Relaxed point defects in AsY3Te3 (I4132)

Each is one defect in a periodic cell, named by the atoms that it adds and removes. Nearby atoms may have rearranged, and its site needn't be the most stable one. Unless it was free, the lattice is the bulk crystal's, which may come from another functional.

Y in place of one Te atom (As8Te23Y25, charge +4, atomic moments summing to 0.4 μB), loosely relaxed in r2SCAN+rVV10:
56
Lattice="0 0 -12.0352 0 12.0352 0 12.0352 0 0" pbc="T T T"
As 1.502 1.525 -10.496
Y 4.471 1.504 -10.519
Y 10.567 1.532 -10.491
Y 1.431 4.448 -10.515
Y 7.542 4.517 -10.484
As 10.551 4.515 -10.491
Te 4.454 4.574 -10.463
Te 1.553 7.468 -10.529
Te 7.486 7.551 -10.476
Te 4.545 10.499 -10.477
Te 10.506 10.524 -10.535
Te 7.516 1.483 -10.442
Y 10.521 7.488 -10.422
Y 1.508 10.544 -10.435
Y 1.503 1.364 -7.593
Y 10.455 4.569 -7.588
Te 1.552 4.515 -7.487
Te 4.493 7.481 -7.483
As 10.541 7.507 -7.458
Y 1.441 7.652 -7.517
As 1.503 10.525 -7.451
Y 10.557 10.483 -7.486
Te 7.524 10.58 -7.499
Te 10.515 1.521 -7.444
Te 4.522 1.557 -7.444
Te 7.45 4.469 -7.442
Y 7.565 7.541 -7.435
Y 4.486 10.536 -7.432
Te 7.564 1.532 -4.5
Y 1.506 4.515 -4.514
Te 4.485 4.517 -4.477
As 7.533 7.509 -4.457
Y 10.413 7.579 -4.524
Y 4.647 7.656 -4.463
Y 1.569 10.528 -4.523
As 4.504 10.536 -4.452
Y 7.499 10.504 -4.462
Y 4.56 1.386 -4.394
Te 1.444 1.524 -4.435
Te 10.549 4.453 -4.444
Y 7.52 4.574 -4.417
Te 1.51 7.498 -4.361
Te 10.566 10.583 -4.423
As 4.497 1.525 -1.456
Te 10.584 1.533 -1.521
As 7.509 4.516 -1.461
Y 7.542 7.515 -1.486
Te 10.632 7.495 -1.462
Te 1.48 10.485 -1.467
Y 4.54 10.564 -1.477
Y 7.477 1.526 -1.444
Y 4.678 4.449 -1.401
Te 4.477 7.48 -1.429
Te 7.589 10.542 -1.412
Y 1.578 1.42 -1.333
Y 10.328 4.515 -1.319

Y in place of one As atom (As7Te24Y25, charge +2), relaxed in r2SCAN+rVV10:
56
Lattice="0 0 -12.0352 0 12.0352 0 12.0352 0 0" pbc="T T T"
Y 0.584 0.605 -11.457
Y 4.218 1.537 -10.735
Te 7.148 1.547 -10.575
Y 7.407 4.648 -10.568
Te 4.683 10.559 -10.576
Y 1.307 4.247 -10.487
Te 4.378 4.551 -10.508
Te 1.463 7.171 -10.492
Te 7.458 7.672 -10.488
Te 10.761 10.583 -10.477
As 10.382 4.526 -10.449
Y 10.461 7.417 -10.387
Y 1.828 9.934 -10.292
Y 9.905 1.728 -10.207
Y 1.547 1.297 -7.811
Te 4.559 1.523 -7.66
Te 4.533 7.473 -7.557
Te 7.623 10.572 -7.555
Te 1.525 4.375 -7.477
Te 7.477 4.477 -7.505
Y 10.515 4.565 -7.473
As 1.588 10.377 -7.498
Y 4.563 10.512 -7.47
Te 10.566 1.46 -7.361
Y 1.468 7.406 -7.388
Y 7.597 7.523 -7.417
As 10.553 7.488 -7.441
Y 10.679 10.401 -7.421
Te 1.545 1.462 -4.881
Y 4.647 1.466 -4.631
Te 7.671 1.547 -4.58
Te 4.477 4.53 -4.558
Y 1.649 10.46 -4.617
Y 10.51 7.532 -4.482
Y 4.618 7.594 -4.511
As 7.562 7.561 -4.473
Y 7.555 10.51 -4.502
As 4.595 10.55 -4.546
Te 10.571 4.48 -4.414
Y 7.523 4.617 -4.441
Te 1.547 7.454 -4.363
Te 10.634 10.583 -4.4
Y 1.737 1.822 -2.122
As 4.528 1.586 -1.658
Y 7.409 1.647 -1.575
Y 4.614 10.675 -1.633
Y 4.566 4.561 -1.521
As 7.488 4.596 -1.483
Te 1.46 4.67 -1.469
Te 4.48 7.62 -1.462
Y 7.533 7.553 -1.526
Te 7.635 10.633 -1.453
Te 1.554 10.756 -1.456
Y 10.401 4.614 -1.358
Te 10.583 7.635 -1.401
Te 10.563 1.558 -1.285

Y in place of one As atom (As7Te24Y25, charge +4), relaxed in r2SCAN+rVV10:
56
Lattice="0 0 -12.0352 0 12.0352 0 12.0352 0 0" pbc="T T T"
Y 1.248 5.14 -10.887
Y 5.135 1.156 -10.781
Y 7.637 4.579 -10.692
Te 7.871 1.515 -10.561
Y 10.783 1.69 -10.579
Te 4.48 4.319 -10.595
As 10.536 4.634 -10.634
Te 7.363 7.561 -10.588
Te 10.493 10.672 -10.565
Y 10.378 7.659 -10.525
Te 1.475 7.871 -10.524
Te 4.473 10.359 -10.505
Y 1.459 10.781 -10.347
Y 2.519 2.525 -9.53
Te 1.445 4.48 -7.736
Y 10.392 4.629 -7.666
Te 4.305 1.446 -7.565
Te 10.356 1.536 -7.566
Te 7.387 4.445 -7.649
Te 4.389 7.391 -7.591
As 10.445 7.542 -7.566
Te 7.405 10.557 -7.586
Y 7.474 7.497 -7.512
Y 1.345 7.639 -7.458
Y 10.445 10.467 -7.508
Y 4.373 10.394 -7.411
As 1.405 10.539 -7.405
Y 1.156 1.257 -6.913
Te 7.563 1.447 -4.674
Te 4.447 4.389 -4.652
Te 10.56 4.448 -4.636
Y 7.499 4.523 -4.562
As 7.467 7.464 -4.57
Y 10.406 7.509 -4.601
Te 1.449 7.367 -4.475
Y 4.525 7.474 -4.54
As 4.471 10.448 -4.498
Y 7.436 10.405 -4.526
Te 10.501 10.559 -4.474
Y 4.581 1.346 -4.401
Y 1.512 10.384 -4.384
Te 1.512 1.479 -4.178
Y 7.651 1.509 -1.657
Te 1.533 4.472 -1.682
Y 4.626 4.371 -1.646
As 7.54 4.468 -1.594
Y 10.461 4.526 -1.595
Y 7.51 7.434 -1.632
Y 4.526 10.445 -1.575
As 4.629 1.406 -1.498
Te 10.667 1.47 -1.546
Te 4.449 7.405 -1.48
Te 10.561 7.559 -1.535
Te 7.559 10.498 -1.475
Te 1.47 10.493 -1.367
Y 1.684 1.457 -1.265

Y in place of one As atom (As7Te24Y25, charge +3, atomic moments summing to 0.6 μB), loosely relaxed in r2SCAN+rVV10:
56
Lattice="0 0 -12.0352 0 12.0352 0 12.0352 0 0" pbc="T T T"
Y 1.263 5.144 -10.877
Y 5.138 1.151 -10.766
Y 7.631 4.578 -10.692
Te 7.89 1.534 -10.577
Y 10.819 1.692 -10.563
Te 4.487 4.289 -10.599
As 10.528 4.647 -10.634
Te 7.365 7.569 -10.589
Te 10.491 10.667 -10.562
Y 10.382 7.65 -10.518
Te 1.461 7.894 -10.511
Te 4.469 10.347 -10.501
Y 1.462 10.832 -10.322
Y 2.445 2.467 -9.617
Te 1.445 4.469 -7.751
Y 10.407 4.629 -7.674
Te 4.274 1.448 -7.578
Te 10.33 1.54 -7.559
Te 7.394 4.452 -7.647
Te 4.392 7.4 -7.584
As 10.439 7.545 -7.561
Te 7.408 10.554 -7.582
Y 7.474 7.5 -7.514
Y 1.346 7.619 -7.459
Y 10.457 10.472 -7.511
Y 4.361 10.416 -7.408
As 1.405 10.501 -7.382
Y 1.149 1.245 -6.948
Te 7.566 1.447 -4.668
Te 4.453 4.393 -4.644
Y 7.501 4.523 -4.563
Te 10.556 4.457 -4.632
As 7.468 7.467 -4.569
Y 10.408 7.512 -4.601
Te 1.448 7.364 -4.466
Y 4.522 7.476 -4.537
As 4.476 10.44 -4.492
Y 7.436 10.408 -4.527
Te 10.501 10.559 -4.475
Y 4.572 1.346 -4.416
Y 1.519 10.384 -4.386
Te 1.53 1.461 -4.182
Y 7.646 1.521 -1.652
Te 1.534 4.474 -1.68
Y 4.628 4.363 -1.632
As 7.543 4.478 -1.6
Y 10.465 4.525 -1.585
Y 7.51 7.438 -1.63
Y 4.522 10.455 -1.57
As 4.646 1.406 -1.512
Te 10.665 1.476 -1.542
Te 4.455 7.408 -1.482
Te 10.559 7.56 -1.534
Te 7.557 10.503 -1.477
Te 1.474 10.487 -1.36
Y 1.695 1.457 -1.263

Te in place of one As atom (As15Te49Y48, charge +1), relaxed in r2SCAN+rVV10:
112
Lattice="-12.0352 -12.0352 0 -12.0352 0 -12.0352 0 -12.0352 -12.0352" pbc="T T T"
Te -22.564 -22.565 -22.565
Te -16.588 -16.507 -22.565
Te -13.554 -13.537 -22.598
Te -19.561 -19.541 -22.531
Te -19.545 -22.535 -19.559
Te -16.576 -19.586 -19.562
Te -19.561 -16.583 -19.591
As -13.539 -16.549 -19.556
Y -13.486 -13.603 -19.553
Te -16.544 -13.508 -19.592
As -10.531 -13.546 -19.552
Te -22.531 -19.561 -19.541
Y -16.495 -16.548 -19.499
Te -13.577 -10.528 -19.523
Y -10.542 -10.598 -19.448
Te -16.512 -22.565 -16.585
Te -19.589 -19.563 -16.581
Y -13.598 -16.555 -16.602
Y -19.497 -16.496 -16.551
Y -16.603 -13.598 -16.552
Y -10.474 -13.557 -16.587
As -19.556 -13.541 -16.551
Te -16.506 -10.53 -16.592
Te -13.5 -7.557 -16.553
Te -13.504 -19.597 -16.543
Y -16.547 -19.497 -16.495
Te -22.564 -16.581 -16.512
Te -10.528 -16.587 -16.506
As -16.548 -16.547 -16.548
Te -13.538 -13.513 -16.513
As -7.523 -13.542 -16.545
Y -7.51 -10.59 -16.485
Te -10.571 -10.494 -16.492
Te -13.536 -22.6 -13.556
Te -10.53 -19.521 -13.573
Y -16.555 -16.602 -13.598
Y -19.552 -13.483 -13.605
Y -7.518 -13.486 -13.592
Te -13.532 -10.566 -13.572
Y -16.585 -10.474 -13.561
Y -4.576 -10.474 -13.553
Te -10.531 -7.491 -13.568
As -16.551 -19.557 -13.54
Y -13.605 -19.555 -13.486
Te -19.596 -16.54 -13.509
Te -13.515 -16.518 -13.536
Te -7.556 -16.55 -13.504
Te -22.596 -13.55 -13.537
Te -10.561 -13.567 -13.533
Te -16.513 -13.538 -13.512
Te -4.478 -13.537 -13.506
As -19.552 -10.528 -13.545
Y -10.471 -10.529 -13.458
As -7.522 -10.529 -13.54
Y -7.468 -7.572 -13.54
As -16.545 -7.523 -13.541
Y -13.593 -7.523 -13.488
Te -13.51 -4.484 -13.535
Te -10.5 -16.493 -10.568
Te -13.568 -13.532 -10.564
Y -19.447 -10.54 -10.596
Y -7.601 -10.532 -10.59
Y -16.485 -7.505 -10.589
Y -4.476 -7.496 -10.589
Te -10.494 -4.569 -10.563
As -13.545 -19.553 -10.53
Y -10.597 -19.451 -10.539
Y -13.563 -16.586 -10.473
Te -16.595 -16.5 -10.53
Te -19.519 -13.576 -10.531
Te -7.488 -13.572 -10.531
Y -10.528 -13.458 -10.471
Te -16.489 -10.564 -10.499
Te -4.566 -10.559 -10.494
Y -13.456 -10.472 -10.531
As -10.529 -10.529 -10.53
Y -1.609 -10.464 -10.523
Y -10.59 -7.603 -10.53
As -13.539 -7.523 -10.53
Te -7.531 -7.492 -10.495
Y -13.555 -4.577 -10.473
Y -10.52 -1.613 -10.465
Te -16.554 -13.503 -7.551
Y -10.533 -10.591 -7.601
Y -13.537 -7.466 -7.573
Y -1.505 -7.454 -7.575
Te -7.524 -4.547 -7.55
As -13.541 -16.543 -7.523
Y -10.588 -16.486 -7.509
Y -13.488 -13.591 -7.52
As -10.531 -13.541 -7.522
Y -7.574 -13.543 -7.468
Te -13.572 -10.527 -7.493
Te -7.495 -10.5 -7.529
Te -10.494 -7.53 -7.489
Te -4.542 -7.547 -7.526
Y -10.588 -4.476 -7.501
Y -4.46 -4.507 -7.462
Y -7.576 -1.509 -7.456
Y -10.474 -13.55 -4.577
Te -10.565 -10.489 -4.567
Y -1.561 -4.514 -4.567
Te -13.537 -13.508 -4.479
Y -7.502 -10.589 -4.475
Te -7.549 -7.526 -4.545
Y -4.507 -7.461 -4.461
Y -7.461 -4.461 -4.509
As -4.512 -4.511 -4.512
Y -4.567 -1.561 -4.511
Y -10.464 -10.519 -1.611
Y -4.514 -4.567 -1.561
Y -7.456 -7.573 -1.507

As in place of one Te atom (As17Te47Y48, charge -1), relaxed in r2SCAN+rVV10:
112
Lattice="-12.0352 -12.0352 0 -12.0352 0 -12.0352 0 -12.0352 -12.0352" pbc="T T T"
As -22.567 -22.564 -22.57
Te -16.572 -16.513 -22.57
Te -13.57 -13.536 -22.6
Te -19.55 -19.523 -22.533
Te -19.526 -22.536 -19.558
Te -16.573 -19.579 -19.56
Te -19.556 -16.582 -19.592
As -13.538 -16.55 -19.56
Y -13.481 -13.6 -19.559
Te -16.549 -13.507 -19.588
As -10.531 -13.539 -19.555
Y -10.53 -10.587 -19.613
Te -22.528 -19.553 -19.54
Y -16.49 -16.549 -19.503
Te -13.572 -10.531 -19.533
Te -16.529 -22.565 -16.581
Te -19.608 -19.552 -16.584
Te -13.522 -19.588 -16.551
Y -13.599 -16.551 -16.606
As -19.556 -13.535 -16.551
Y -10.473 -13.53 -16.593
Te -16.514 -10.534 -16.581
Te -10.571 -10.495 -16.561
Te -13.474 -7.555 -16.561
Y -16.571 -19.503 -16.477
Te -22.565 -16.579 -16.517
As -16.557 -16.552 -16.548
Te -10.53 -16.573 -16.522
Y -19.508 -16.493 -16.547
Y -16.606 -13.602 -16.546
Te -13.542 -13.509 -16.516
As -7.521 -13.535 -16.549
Y -7.536 -10.577 -16.485
Te -13.543 -22.601 -13.574
Te -10.531 -19.512 -13.58
Y -16.581 -16.617 -13.595
Y -19.554 -13.479 -13.599
Y -7.529 -13.473 -13.595
Te -13.542 -10.579 -13.571
As -16.592 -19.55 -13.54
Y -13.621 -19.562 -13.486
Te -19.619 -16.537 -13.511
Te -13.533 -16.52 -13.541
Te -7.534 -16.547 -13.511
Te -22.594 -13.552 -13.541
Te -16.519 -13.54 -13.51
Te -10.561 -13.544 -13.541
Te -4.482 -13.535 -13.512
As -19.553 -10.528 -13.54
Y -16.585 -10.457 -13.54
Y -10.482 -10.451 -13.476
As -7.522 -10.534 -13.54
Y -4.592 -10.451 -13.541
Y -7.692 -7.577 -13.53
As -16.505 -7.521 -13.545
Y -13.372 -7.532 -13.486
Te -13.487 -4.481 -13.542
As -10.531 -7.662 -13.399
Te -10.505 -16.551 -10.565
Te -13.571 -13.538 -10.562
Y -19.612 -10.524 -10.59
Y -7.588 -10.53 -10.591
Y -10.575 -7.587 -10.609
Y -16.465 -7.519 -10.608
Y -4.473 -7.52 -10.604
Te -10.494 -4.503 -10.565
As -13.54 -19.554 -10.535
Y -10.585 -19.613 -10.543
Y -13.544 -16.604 -10.476
Te -16.587 -16.513 -10.531
Te -19.52 -13.565 -10.532
Te -7.483 -13.574 -10.532
Y -10.527 -13.473 -10.487
Te -16.544 -10.556 -10.502
As -10.532 -10.554 -10.51
Te -4.517 -10.558 -10.502
Y -13.474 -10.469 -10.532
Y -1.451 -10.468 -10.539
As -13.535 -7.519 -10.528
Te -7.516 -7.491 -10.483
Y -13.528 -4.574 -10.483
Y -10.529 -1.45 -10.471
Te -16.549 -13.506 -7.551
Y -10.533 -10.572 -7.59
Y -13.528 -7.469 -7.59
Y -1.5 -7.464 -7.583
Te -7.518 -4.548 -7.552
As -13.537 -16.547 -7.524
Y -10.586 -16.485 -7.525
Y -13.48 -13.596 -7.523
As -10.531 -13.539 -7.521
Y -7.582 -13.541 -7.468
Te -13.575 -10.533 -7.489
Te -7.49 -10.503 -7.52
Te -10.496 -7.519 -7.516
Te -4.534 -7.546 -7.52
Y -10.586 -4.465 -7.53
Y -4.453 -4.512 -7.463
Y -7.582 -1.506 -7.464
Y -10.473 -13.535 -4.574
Y -1.553 -4.516 -4.565
Te -13.538 -13.507 -4.481
Y -7.521 -10.582 -4.455
Te -10.561 -10.495 -4.513
Te -7.528 -7.518 -4.546
Y -7.462 -4.453 -4.511
As -4.505 -4.515 -4.512
Y -4.569 -1.562 -4.509
Y -4.479 -7.469 -4.442
Y -4.488 -4.582 -1.561
Y -10.473 -10.513 -1.45
Y -7.442 -7.577 -1.502
